Relaxed structures from a DFT study of Hg on Si's site in SiO2 (P3221)

They can include metastable forms and reference structures, such as a clean host or a free molecule. Learned potentials proposed many of the starting structures, and made any amorphous part.

A periodic cell (HgO96Si47), relaxed in HSE06:
144
Lattice="-12.4556 4.3147 0 -2.4911 -12.9442 0 7.4733 4.3147 10.9336" pbc="T T T"
Si -13.624 -6.372 0.005
Si -6.124 -2.161 0.004
Si -8.626 2.207 0.095
Si -8.761 -6.28 0.153
O -12.166 2.929 0.444
O -2.318 -6.421 0.565
O -4.755 -10.348 0.669
O -9.736 -1.878 0.667
O -4.706 -1.867 0.702
O -7.335 -5.994 0.834
O -7.193 2.408 0.792
O -4.876 -6.936 0.927
O -12.332 -5.863 0.858
O -2.143 -2.368 1.04
O -2.29 -11.105 1.083
O -12.233 -2.587 1.082
O -7.225 -2.569 1.107
O -4.687 1.708 1.064
O -9.76 2.097 1.221
O -9.852 -6.663 1.288
Si -1.221 -6.607 1.735
Si -11.272 2.374 1.667
Si -3.7 -10.809 1.799
Si -6.169 -6.541 1.802
Si -8.634 -2.203 1.795
Si -3.567 -2.241 1.776
Si -6.064 1.971 1.852
Si -11.266 -6.322 1.997
O 0.427 -3.286 2.072
O -3.915 -3.643 2.493
O -1.71 0.798 2.538
O -1.6 -7.884 2.639
O -6.701 -7.834 2.587
O -6.462 0.632 2.644
O -11.778 -7.667 2.728
O -1.153 -5.294 2.668
O -9.09 -3.48 2.652
O -8.487 -0.954 2.785
O -3.544 -9.63 2.889
O -5.804 -5.404 2.872
O -3.508 -1.085 2.894
O 1.255 -0.892 2.884
O -5.897 3.15 2.929
O -11.038 -5.147 3.122
Si -0.204 -4.129 3.281
Si -4.9 -4.295 3.591
Si -2.594 0.011 3.631
Si -7.483 -8.707 3.68
Si -2.617 -8.576 3.676
Si -7.542 0 3.661
Si 2.221 0.094 3.712
Si -9.792 -4.342 3.782
O 1.078 -4.669 4.068
O -5.859 -3.153 4.201
O -1.161 -3.222 4.231
O -8.441 1.144 4.341
O -3.54 -7.455 4.367
O -8.739 -5.346 4.428
O -3.571 1.008 4.422
O 1.235 1.089 4.499
O -8.476 -7.873 4.626
O -3.898 3.568 4.647
O -1.63 -0.691 4.712
O -1.764 -9.305 4.829
O -4.068 -4.947 4.809
O -6.769 -0.796 4.837
O -9.321 3.579 4.752
O -10.289 -3.405 5.102
Si -6.063 -2.121 5.416
Si -1.203 -2.091 5.378
Si -8.558 -6.531 5.498
Si -3.625 -6.326 5.517
O -9.303 -2.41 5.481
Si -3.652 2.218 5.477
Si -8.742 2.252 5.465
Hg 0.64 -5.743 5.63
Si 1.223 2.298 5.556
O 0.239 -1.889 6.057
O -4.67 -1.754 6.13
O 2.707 2.534 6.116
O -7.381 2.629 6.243
O -7.195 -6.19 6.265
O -2.211 -6.101 6.254
O -2.263 2.417 6.258
O 2.659 -2.657 6.55
O -2.227 -2.53 6.549
O -4.85 1.909 6.503
O -4.685 -6.798 6.632
O -7.002 -2.791 6.563
O -7.26 6.266 6.561
O 0.256 1.906 6.781
Si -8.528 -2.516 6.995
O 0.158 -6.927 7.122
Si 1.24 -2.305 7.244
Si -3.644 -2.273 7.265
Si -6.242 2.139 7.274
Si 3.755 2.111 7.258
Si -6.099 -6.597 7.363
Si -1.219 2.008 7.407
Si -1.335 -6.559 7.555
O -9.208 -3.702 7.801
O -4.158 -3.64 7.941
O -8.525 -1.159 7.899
O -6.686 0.739 7.939
O 0.642 -3.58 8.043
O -1.634 0.584 8.029
O 3.32 0.724 7.954
O -4.039 4.957 8.05
O -2.036 -7.852 8.182
O 1.418 -1.079 8.271
O -3.531 -1.16 8.429
O -6.043 3.273 8.406
O 3.792 3.264 8.382
O -5.997 -5.428 8.469
O -1.294 -5.316 8.6
O -1.221 3.109 8.584
Si -7.659 -0.15 8.864
Si 2.284 -8.561 8.982
Si 2.416 -0.069 9.03
Si -4.962 -4.379 9.129
Si -2.64 -0.021 9.134
Si -5.067 4.335 9.128
Si -0.262 -4.247 9.22
Si -0.269 4.199 9.29
O 1.469 -7.381 9.693
O 3.793 -3.494 9.683
O -3.601 1.129 9.725
O -5.953 5.52 9.765
O -6.74 -0.934 9.939
O 1.511 0.951 9.88
O -5.759 -3.319 10.03
O -1.141 -3.136 9.988
O 3.386 -0.905 10.01
O -3.918 -5.166 10.066
O 5.727 3.718 10.084
O 0.863 3.488 10.186
O -1.192 5.142 10.202
O 0.729 -4.944 10.287
O -1.775 -0.624 10.348
O -4.212 3.616 10.284
Si 3.733 -2.286 10.766
Si 6.336 2.427 10.805
Si 1.304 -6.322 10.891
Si -3.7 2.227 10.909

A periodic cell (HgO96Si47, charge -1, net moment 1 μB), relaxed in HSE06:
144
Lattice="-12.4556 4.3147 0 -2.4911 -12.9442 0 7.4733 4.3147 10.9336" pbc="T T T"
Si -3.655 -6.409 0.042
Si -11.209 -2.096 0.028
Si -1.304 -2.038 0.102
O -4.605 -10.409 0.273
O -11.784 -6.018 0.406
O -7.096 -6.08 0.624
O -2.228 -6.09 0.715
O -7.252 2.45 0.72
O -9.81 -1.789 0.765
O -4.806 -1.82 0.776
O -12.32 2.566 0.772
O -7.307 -2.534 1.045
O -12.262 -2.644 1.122
O -9.794 1.82 1.071
O -4.691 1.91 1.073
O -9.499 -6.832 1.205
O -4.682 -6.83 1.208
O -2.341 -2.51 1.247
O -1.584 -10.733 1.38
Si -10.995 -6.519 1.73
Hg -3.398 -11.373 1.824
Si -6.148 -6.609 1.824
Si -8.679 -2.226 1.824
Si -11.185 2.114 1.824
Si -6.111 2.054 1.794
Si -1.214 -6.625 1.853
Si -3.802 -2.366 1.917
O -2.369 0.321 2.267
O -6.69 -7.989 2.44
O -11.602 -7.856 2.4
O -4.279 -3.819 2.443
O -6.525 0.669 2.525
O -1.799 -7.926 2.574
O -9.098 -3.568 2.602
O 0.831 -3.552 2.576
O -10.967 -5.376 2.871
O -0.986 -5.438 2.927
O -8.492 -1.027 2.883
O 1.447 -0.991 2.875
O -6.067 3.2 2.933
O -6.132 -5.523 3.024
O -3.843 -1.433 3.241
O -3.628 -9.846 3.375
Si -10.039 4.426 3.546
Si -7.569 -8.668 3.606
Si -7.526 0.03 3.619
Si -5.177 -4.392 3.66
Si -10.055 -4.313 3.662
Si -0.089 -4.323 3.653
Si -2.896 -0.18 3.678
Si -2.644 -8.668 3.758
O -6.071 -3.227 4.322
O -8.443 1.175 4.289
O 1.493 1.198 4.284
O -8.458 -7.554 4.358
O -1.059 -3.266 4.38
O -11.004 -3.24 4.395
O -3.559 -7.518 4.453
O -3.718 0.946 4.488
O -9.101 3.698 4.642
O 0.876 -5.015 4.744
O -1.736 -0.732 4.677
O -4.123 3.56 4.687
O -1.534 -9.192 4.844
O -9.144 -5.054 4.767
O -4.247 -5.014 4.818
O -6.688 -0.713 4.778
Si -1.224 -2.055 5.432
Si -8.648 2.343 5.383
Si 1.341 2.314 5.445
Si -8.634 -6.409 5.473
Si -3.721 -6.36 5.536
Si 1.309 -6.377 5.488
Si -6.196 -2.087 5.46
Si -3.71 2.218 5.473
O 0.191 -1.728 6.13
O -7.266 2.641 6.15
O -7.236 -6.113 6.216
O -2.293 -6.043 6.203
O -9.741 -1.812 6.227
O -4.791 -1.81 6.198
O -2.287 2.446 6.181
O 2.764 2.466 6.184
O 2.691 -2.442 6.451
O 0.244 1.801 6.519
O 0.203 -6.798 6.578
O -7.265 -2.587 6.562
O -2.281 -2.515 6.559
O -4.787 1.921 6.638
O -7.21 6.044 6.577
O -4.76 -6.814 6.692
Si 1.286 -2.219 7.209
Si -1.213 -6.528 7.29
Si -8.654 -2.285 7.324
Si -3.687 -2.243 7.29
Si -1.167 2.038 7.257
Si 3.828 2 7.29
Si -6.23 2.162 7.29
Si -6.194 -6.538 7.372
O 0.808 -3.599 7.888
O -6.743 0.792 7.943
O -1.687 -7.89 8.003
O -4.153 -3.597 8.022
O 3.353 0.637 8.004
O -1.6 0.683 8.019
O 3.301 -7.94 8.062
O -4.212 5.079 8.13
O -1.093 -5.351 8.378
O 4.008 -5.426 8.4
O -6.072 -5.344 8.45
O -3.51 -1.07 8.383
O 1.439 -1.104 8.365
O -1.033 3.215 8.354
O 3.956 3.155 8.396
O -6.127 3.298 8.431
Si -0.104 -4.272 9.045
Si 2.309 -8.634 9.136
Si -5.08 -4.282 9.148
Si -7.539 0.007 9.108
Si -2.567 0.008 9.121
Si 2.394 -0.041 9.108
Si -0.113 4.308 9.093
Si -5.178 4.346 9.198
O 1.256 -7.582 9.737
O -1.007 -3.144 9.763
O -3.511 1.121 9.803
O 1.476 1.078 9.814
O -1.077 5.363 9.836
O 3.961 -3.279 9.894
O -5.97 -3.177 9.903
O -6.125 5.416 9.939
O 0.818 -4.991 10.127
O -6.433 -0.622 10.093
O -4.114 -5.03 10.2
O 3.298 -0.766 10.223
O 0.836 3.596 10.186
O -1.642 -0.67 10.258
O -4.268 3.585 10.292
O 5.69 3.621 10.297
Si 1.356 -6.359 10.823
Si -1.081 -2.027 10.921
Si -5.869 -1.896 10.903
Si 1.29 2.237 10.919
Si -1.194 6.545 10.928

A periodic cell (HgO96Si47, charge -2), relaxed in HSE06:
144
Lattice="-12.4556 4.3147 0 -2.4911 -12.9442 0 7.4733 4.3147 10.9336" pbc="T T T"
Si -1.225 -2.066 0.022
Si -8.551 -6.411 0.062
Hg -13.705 -6.166 0.13
O -7.066 -6.118 0.639
O -2.249 -6.068 0.622
O -11.596 -5.811 0.556
O -4.688 -10.431 0.704
O -9.769 -1.777 0.729
O -4.783 -1.834 0.735
O -12.257 2.484 0.71
O -7.259 2.529 0.677
O -12.22 -2.563 1.125
O -7.276 -2.518 1.093
O -9.744 1.794 1.085
O -4.744 1.882 1.076
O -4.646 -6.809 1.191
O -2.294 -2.496 1.163
O -9.41 -6.908 1.332
O -2.359 -11.563 1.572
Si -1.219 -6.604 1.746
Si -6.102 -6.59 1.838
Si -10.945 -6.507 1.784
Si -8.681 -2.227 1.827
Si -11.159 2.064 1.803
Si -6.171 2.1 1.779
Si -3.756 -10.973 1.942
Si -3.733 -2.313 1.865
O -1.729 -7.959 2.448
O -11.682 -7.848 2.373
O -6.606 -7.96 2.523
O -4.186 -3.709 2.538
O -11.616 0.688 2.518
O -6.613 0.723 2.495
O -9.125 -3.584 2.56
O -2.154 0.805 2.626
O -1.057 -5.442 2.877
O -8.502 -1.05 2.92
O 1.432 -1.086 2.897
O -6.055 3.249 2.905
O -3.66 -9.717 2.991
O -6.063 -5.454 2.989
O -10.838 -5.531 3.104
O -3.697 -1.227 3.056
Si -10.097 4.405 3.498
Si -7.556 -8.653 3.63
Si -2.64 -8.641 3.592
Si -0.104 -4.361 3.599
Si -7.538 0.035 3.626
Si -9.968 -4.341 3.71
Si -5.127 -4.347 3.69
Si -2.813 -0.074 3.761
O -3.499 -7.469 4.283
O -1.024 -3.265 4.34
O 1.44 1.125 4.323
O -8.448 1.15 4.347
O -8.439 -7.548 4.394
O -6.04 -3.211 4.37
O -10.908 -3.266 4.454
O -9.126 3.7 4.586
O -1.686 -9.303 4.722
O 0.836 -5.072 4.701
O -1.695 -0.751 4.708
O -6.59 -0.683 4.711
O -3.757 0.874 4.655
O -4.135 3.502 4.691
O -8.944 -4.968 4.79
O -4.23 -5.033 4.843
Si -1.192 -2.094 5.438
Si 1.28 2.273 5.429
Si -8.646 2.39 5.366
Si -8.595 -6.374 5.488
Si -3.703 -6.42 5.476
Si 1.328 -6.381 5.502
Si -6.17 -2.039 5.482
Si -3.757 2.202 5.565
O -7.239 2.806 6.042
O -2.314 -6.117 6.234
O -4.761 -1.827 6.228
O 0.212 -1.77 6.158
O -2.318 2.446 6.244
O 2.683 2.535 6.182
O -7.202 -6.161 6.251
O -9.782 -1.707 6.3
O -4.768 -7.074 6.495
O 0.192 -6.85 6.545
O -2.263 -2.579 6.528
O -7.303 -2.435 6.541
O 2.729 -2.373 6.484
O 0.198 1.805 6.536
O -7.259 6.154 6.536
O -4.844 1.947 6.717
Si 1.325 -2.188 7.249
Si -6.341 2.195 7.24
Si -6.128 -6.745 7.303
Si -1.193 -6.56 7.302
Si -3.663 -2.346 7.305
Si -1.193 2.019 7.322
Si 3.786 2.095 7.268
Si -8.655 -2.187 7.375
O -7.061 0.839 7.667
O -4.073 -3.76 7.934
O -1.654 -7.918 8.034
O 3.313 -7.905 8.006
O 0.864 -3.559 7.964
O 3.339 0.737 8.016
O -4.246 4.855 7.961
O -1.604 0.65 8.058
O -5.823 -5.693 8.439
O -0.981 -5.389 8.385
O -3.442 -1.185 8.402
O 1.454 -1.035 8.371
O -1.026 3.207 8.411
O 3.923 3.262 8.369
O 3.934 -5.392 8.527
O -6.245 3.23 8.476
Si -5.142 -4.338 9.047
Si 2.383 -8.609 9.11
Si -0.037 -4.288 9.092
Si 2.364 0.064 9.116
Si -7.674 0.219 9.052
Si -5.186 4.255 9.131
Si -0.129 4.34 9.127
Si -2.551 -0.088 9.165
O -6.238 -3.303 9.394
O 3.698 -3.014 9.661
O 1.437 -7.525 9.829
O -3.466 1.059 9.819
O 1.399 1.192 9.751
O -1.078 5.456 9.789
O -0.987 -3.238 9.851
O -6.063 5.398 9.85
O -6.547 0.029 10.109
O 0.932 -4.986 10.171
O -4.234 3.532 10.207
O 5.754 3.588 10.228
O -4.191 -4.936 10.253
O -1.576 -0.745 10.271
O 3.227 -0.57 10.322
O 0.793 3.675 10.278
Si 1.37 -6.342 10.927
Si 3.765 -1.99 10.901
Si -3.697 2.191 10.927
Si 1.272 2.283 10.932
Si -1.223 6.631 10.902

A periodic cell (HgO96Si47), relaxed in DD-r2SCAN (41.7% exact exchange):
144
Lattice="-12.2604 4.2471 0 -2.4521 -12.7414 0 7.3562 4.2471 10.7833" pbc="T T T"
Si -6.05 -2.083 0.014
Si -8.612 -6.145 0.143
Si -8.497 2.225 0.069
O -11.959 2.899 0.411
O -2.236 -6.263 0.533
O -4.639 -10.168 0.62
O -9.542 -1.822 0.59
O -4.619 -1.824 0.662
O -7.056 2.36 0.735
O -7.167 -5.891 0.77
O -12.102 -5.774 0.784
O -4.738 -6.832 0.988
O -2.217 -10.925 1.12
O -7.086 -2.552 1.138
O -11.998 -2.538 1.106
O -2.1 -2.318 1.056
O -4.574 1.718 1.114
O -9.591 2.022 1.207
O -9.654 -6.529 1.303
Si -11.1 2.302 1.622
Si -1.188 -6.514 1.721
Si -3.645 -10.658 1.777
Si -6.072 -6.464 1.786
Si -8.514 -2.192 1.756
Si -3.528 -2.222 1.76
Si -5.982 1.919 1.833
Si -11.093 -6.242 1.953
O 0.378 -3.283 1.958
O -3.912 -3.624 2.433
O -1.726 0.735 2.442
O -6.663 -7.768 2.484
O -1.622 -7.817 2.537
O -9.04 -3.472 2.539
O -11.626 -7.6 2.61
O -6.407 0.567 2.556
O -1.119 -5.266 2.722
O -8.412 -0.988 2.785
O -3.538 -9.531 2.91
O -5.764 -5.377 2.908
O -3.502 -1.106 2.904
O 1.205 -0.947 2.866
O -5.878 3.05 2.952
O -10.921 -5.117 3.118
Si -0.224 -4.025 3.23
Si -7.445 -8.556 3.626
Si -2.609 -8.446 3.624
Si -4.868 -4.237 3.562
Si -7.473 -0.004 3.603
Si -2.607 0.029 3.575
Si 2.15 0.086 3.635
Si -9.71 -4.252 3.731
O 1.062 -4.414 4.067
O -5.815 -3.087 4.142
O -1.195 -3.08 4.106
O -8.347 1.166 4.236
O -3.502 -7.294 4.27
O -3.565 1.082 4.288
O 1.181 1.122 4.363
O -8.437 -7.656 4.482
O -8.635 -5.144 4.462
O -1.663 -0.602 4.7
O -9.208 3.571 4.715
O -3.921 3.599 4.651
O -1.75 -9.111 4.795
O -4.024 -4.833 4.788
O -6.702 -0.746 4.797
O -10.215 -3.248 4.969
Si -1.201 -2.008 5.295
Si -8.423 -6.383 5.434
Si -3.545 -6.21 5.448
O -9.172 -2.365 5.381
Si -5.996 -2.065 5.352
Si -8.611 2.244 5.379
Si -3.602 2.231 5.396
Si 1.213 2.277 5.461
Hg 0.687 -5.498 5.618
O 0.245 -1.836 5.947
O -4.597 -1.714 6.032
O 2.705 2.47 5.984
O -7.016 -6.122 6.121
O -2.116 -6.018 6.138
O -2.185 2.399 6.107
O -7.23 2.592 6.108
O -6.921 -2.72 6.501
O 2.632 -2.598 6.483
O -2.179 -2.491 6.471
O -4.729 1.873 6.467
O -7.096 6.182 6.549
O -4.547 -6.713 6.588
O 0.286 1.853 6.691
Si -8.447 -2.476 6.9
O 0.238 -6.742 7.057
Si 1.207 -2.269 7.145
Si -3.598 -2.254 7.162
Si -6.146 2.087 7.17
Si 3.696 2.059 7.164
Si -5.981 -6.536 7.258
Si -1.192 1.963 7.277
Si -1.272 -6.48 7.445
O 3.124 -7.913 7.666
O -4.128 -3.622 7.785
O -8.476 -1.147 7.824
O -6.62 0.688 7.779
O 3.246 0.671 7.817
O 0.586 -3.55 7.895
O -1.656 0.556 7.868
O -4.015 4.828 7.899
O -1.927 -7.815 8.003
O 1.355 -1.089 8.206
O -3.504 -1.182 8.348
O -6.004 3.189 8.323
O 3.665 3.188 8.297
O -5.914 -5.4 8.383
O -1.316 -5.275 8.519
O -1.207 3.04 8.46
Si -7.606 -0.119 8.741
Si 2.181 -8.421 8.863
Si 2.327 -0.04 8.918
Si -4.938 -4.289 8.995
Si -2.631 -0.015 8.999
Si -5.035 4.266 8.999
Si -0.301 -4.179 9.092
Si -0.287 4.159 9.13
O 3.693 -3.333 9.506
O 1.381 -7.243 9.564
O -3.585 1.138 9.561
O -5.896 5.469 9.6
O 1.424 1.036 9.673
O -5.775 -3.194 9.785
O -1.164 -3.047 9.817
O -6.717 -0.839 9.865
O -1.216 5.196 9.897
O -3.91 -4.95 10.02
O 3.262 -0.801 9.969
O 5.592 3.698 9.967
O 0.76 3.515 10.15
O 0.692 -4.823 10.171
O -1.757 -0.56 10.219
O -4.184 3.591 10.164
Si 3.679 -2.19 10.641
Si -3.64 2.215 10.749
Si 6.224 2.417 10.656
Si 1.282 -6.188 10.755
Si -6.077 -1.987 10.776

A periodic cell (HgO96Si47, charge -2), relaxed in DD-r2SCAN (41.7% exact exchange):
144
Lattice="-12.2604 4.2471 0 -2.4521 -12.7414 0 7.3562 4.2471 10.7833" pbc="T T T"
Si -5.983 -10.461 0.005
Si -1.186 -2.007 0.018
Si -8.408 -6.283 0.056
Hg -13.446 -6.023 0.116
O -6.924 -6.013 0.603
O -2.195 -5.933 0.593
O -11.366 -5.671 0.559
O -7.101 2.528 0.616
O -4.559 -10.28 0.683
O -9.586 -1.757 0.689
O -4.662 -1.784 0.682
O -12.011 2.438 0.663
O -12.013 -2.525 1.136
O -7.115 -2.463 1.107
O -9.534 1.775 1.113
O -4.627 1.861 1.1
O -4.543 -6.711 1.185
O -2.214 -2.454 1.172
O -9.233 -6.796 1.329
O -2.24 -11.353 1.583
Si -1.21 -6.511 1.72
Si -6.071 2.062 1.743
Si -5.997 -6.507 1.807
Si -10.757 -6.406 1.772
Si -3.661 -2.288 1.828
Si -8.533 -2.214 1.8
Si -10.964 2.013 1.785
Si -3.659 -10.837 1.92
O -11.518 -7.738 2.303
O -6.528 -7.872 2.448
O -1.76 -7.858 2.381
O -6.554 0.684 2.399
O -4.14 -3.679 2.459
O -8.984 -3.578 2.486
O -11.443 0.641 2.461
O -2.067 0.692 2.528
O -1.065 -5.389 2.876
O -8.398 -1.073 2.919
O 1.392 -1.093 2.892
O -5.989 3.164 2.902
O -3.63 -9.622 3.005
O -5.98 -5.407 2.975
O -3.663 -1.238 3.037
O -10.678 -5.473 3.107
Si -9.963 4.353 3.446
Si -7.478 -8.497 3.577
Si -2.639 -8.507 3.551
Si -5.061 -4.277 3.631
Si -0.135 -4.282 3.555
Si -7.446 0.04 3.564
Si -9.828 -4.258 3.663
Si -2.792 -0.068 3.696
O -3.497 -7.333 4.214
O -1.048 -3.151 4.223
O -8.342 1.169 4.249
O 1.396 1.15 4.249
O -8.359 -7.363 4.27
O -10.753 -3.143 4.334
O -5.963 -3.129 4.272
O -3.724 0.963 4.479
O -8.988 3.695 4.545
O -1.673 -9.107 4.689
O 0.775 -4.931 4.702
O -1.738 -0.692 4.727
O -6.486 -0.625 4.655
O -4.112 3.541 4.689
O -4.164 -4.913 4.795
O -8.83 -4.827 4.78
Si -8.495 2.383 5.285
Si -3.616 -6.286 5.407
Si -8.447 -6.243 5.408
Si 1.326 -6.243 5.43
Si -6.047 -1.977 5.391
Si -1.177 -2.04 5.37
Si 1.278 2.274 5.365
Si -3.69 2.213 5.472
O -7.075 2.755 5.926
O 0.244 -1.739 6.033
O -7.022 -6.084 6.097
O -2.196 -6.008 6.085
O -4.624 -1.792 6.09
O -2.24 2.418 6.109
O 2.695 2.519 6.067
O -9.568 -1.658 6.173
O 2.728 -2.313 6.425
O -4.611 -6.915 6.491
O 0.261 -6.756 6.508
O -2.176 -2.575 6.489
O -7.129 -2.378 6.482
O 0.243 1.798 6.495
O -7.087 6.062 6.495
O -4.721 1.891 6.643
Si 1.313 -2.163 7.147
Si -6.218 2.136 7.132
Si -6.018 -6.647 7.207
Si -1.146 -6.477 7.198
Si -3.595 -2.342 7.202
Si -1.17 1.979 7.22
Si 3.748 2.052 7.175
Si -8.491 -2.154 7.276
O -6.945 0.792 7.539
O -4.06 -3.745 7.785
O 0.84 -3.534 7.824
O -4.183 4.749 7.821
O -1.661 -7.829 7.874
O 3.25 -7.798 7.863
O -1.614 0.609 7.904
O 3.265 0.694 7.869
O -0.973 -5.344 8.311
O -3.409 -1.217 8.324
O 1.392 -1.038 8.284
O -1.054 3.133 8.333
O 3.853 3.181 8.3
O -5.829 -5.606 8.368
O 3.856 -5.318 8.443
O -6.157 3.152 8.369
Si -5.119 -4.259 8.919
Si -7.579 0.238 8.926
Si 2.337 -8.459 8.989
Si -0.049 -4.218 8.972
Si -2.538 -0.089 9.037
Si 2.295 0.075 8.986
Si -5.123 4.195 8.999
Si -0.161 4.284 8.995
O -6.174 -3.187 9.229
O 3.615 -2.907 9.486
O -3.446 1.068 9.649
O 1.354 1.226 9.579
O -1.086 5.424 9.617
O 1.403 -7.357 9.665
O -0.994 -3.151 9.684
O -5.99 5.358 9.669
O -6.488 0.1 10.011
O 0.915 -4.856 10.077
O -4.18 -4.816 10.135
O -1.552 -0.685 10.149
O -4.191 3.514 10.101
O 5.664 3.587 10.126
O 3.145 -0.513 10.208
O 0.757 3.67 10.16
Si 3.708 -1.924 10.745
Si -1.196 6.566 10.748
Si -3.642 2.17 10.777
Si 1.265 2.286 10.774

A periodic cell (HgO96Si47), relaxed in r2SCAN:
144
Lattice="-12.2978 4.2601 0 -2.4596 -12.7802 0 7.3787 4.2601 10.8319" pbc="T T T"
Si -6.071 -2.064 0.015
Si -8.626 -6.154 0.13
Si -8.522 2.249 0.056
O -11.976 2.9 0.41
O -2.209 -6.245 0.531
O -4.627 -10.191 0.603
O -9.543 -1.8 0.562
O -4.614 -1.808 0.645
O -7.153 -5.904 0.734
O -7.055 2.379 0.701
O -12.111 -5.799 0.752
O -4.714 -6.862 1.034
O -12.001 -2.551 1.14
O -2.093 -2.349 1.089
O -4.563 1.716 1.147
O -2.198 -10.978 1.151
O -7.086 -2.568 1.165
O -9.596 1.989 1.225
O -9.648 -6.56 1.321
Si -11.121 2.276 1.633
Si -1.177 -6.543 1.743
Si -3.652 -10.709 1.788
Si -6.09 -6.5 1.795
Si -8.541 -2.208 1.759
Si -3.546 -2.243 1.774
Si -6.004 1.911 1.834
Si -11.117 -6.285 1.947
O 0.38 -3.338 1.948
O -3.956 -3.665 2.427
O -1.739 0.698 2.427
O -1.63 -7.882 2.519
O -6.704 -7.83 2.457
O -9.097 -3.516 2.503
O -6.442 0.53 2.527
O -11.653 -7.671 2.578
O -1.116 -5.315 2.795
O -8.472 -1.017 2.828
O -3.54 -1.135 2.948
O 1.203 -0.991 2.904
O -3.573 -9.59 2.952
O -5.829 -5.418 2.956
O -5.934 3.03 2.99
O -10.979 -5.165 3.144
Si -0.218 -4.041 3.264
Si -7.494 -8.59 3.636
Si -2.627 -8.479 3.639
Si -4.918 -4.256 3.587
Si -7.512 -0.005 3.614
Si -2.629 0.023 3.593
Si 2.156 0.079 3.643
Si -9.756 -4.273 3.736
O 1.11 -4.367 4.101
O -1.212 -3.078 4.123
O -5.875 -3.085 4.154
O -8.392 1.193 4.222
O -3.531 -7.3 4.258
O -3.598 1.102 4.287
O 1.177 1.149 4.342
O -8.505 -7.667 4.474
O -8.644 -5.131 4.483
O -1.67 -0.58 4.745
O -3.949 3.638 4.691
O -1.756 -9.111 4.842
O -4.057 -4.829 4.833
O -6.724 -0.712 4.839
O -9.228 3.617 4.763
O -10.291 -3.261 4.978
Si -1.194 -2.003 5.33
Si -8.439 -6.393 5.449
O -9.17 -2.375 5.389
Si -6.017 -2.054 5.382
Si -8.622 2.264 5.4
Si -3.603 2.25 5.42
Si -3.553 -6.228 5.467
Si 1.229 2.289 5.479
Hg 0.714 -5.472 5.662
O 0.274 -1.819 5.966
O -4.588 -1.708 6.038
O 2.742 2.481 5.992
O -6.999 -6.144 6.109
O -2.1 -6.03 6.14
O -2.154 2.427 6.098
O -7.209 2.604 6.104
O 2.674 -2.607 6.533
O -2.158 -2.504 6.53
O -4.701 1.866 6.535
O -4.53 -6.767 6.637
O -6.93 -2.704 6.566
O -7.085 6.201 6.604
O 0.317 1.83 6.728
Si -8.481 -2.484 6.949
O 0.275 -6.774 7.086
Si -3.605 -2.267 7.196
Si 1.227 -2.277 7.184
Si -6.151 2.077 7.204
Si 3.72 2.056 7.199
Si -5.99 -6.578 7.283
Si -1.183 1.961 7.297
Si -1.258 -6.511 7.46
O -9.159 -3.705 7.704
O -4.144 -3.659 7.8
O 3.267 0.646 7.839
O -6.638 0.658 7.792
O 0.599 -3.581 7.919
O -8.546 -1.151 7.896
O -1.676 0.54 7.873
O -4.042 4.81 7.91
O -1.9 -7.878 7.999
O 1.347 -1.103 8.279
O -5.948 -5.44 8.43
O -3.543 -1.198 8.408
O -6.054 3.177 8.385
O 3.661 3.181 8.358
O -1.214 3.037 8.501
O -1.331 -5.31 8.562
Si -7.648 -0.103 8.792
Si 2.179 -8.45 8.919
Si -4.978 -4.296 9.029
Si -2.653 -0.01 9.035
Si 2.326 -0.024 8.97
Si -5.071 4.278 9.039
Si -0.308 -4.195 9.129
Si -0.288 4.183 9.154
O 3.689 -3.288 9.532
O 1.356 -7.253 9.596
O -3.618 1.159 9.588
O -5.945 5.501 9.622
O 1.401 1.084 9.682
O -5.854 -3.178 9.774
O -1.193 -3.042 9.828
O -1.238 5.263 9.871
O -6.76 -0.794 9.955
O -3.948 -4.909 10.108
O 3.261 -0.747 10.072
O 5.6 3.736 10.058
O 0.69 -4.814 10.242
O -4.206 3.63 10.23
O 0.745 3.574 10.233
O -1.759 -0.532 10.273
Si 3.703 -2.164 10.707
Si 6.241 2.425 10.717
Si 1.29 -6.199 10.809
Si -6.102 -1.985 10.821
Si -3.645 2.236 10.797
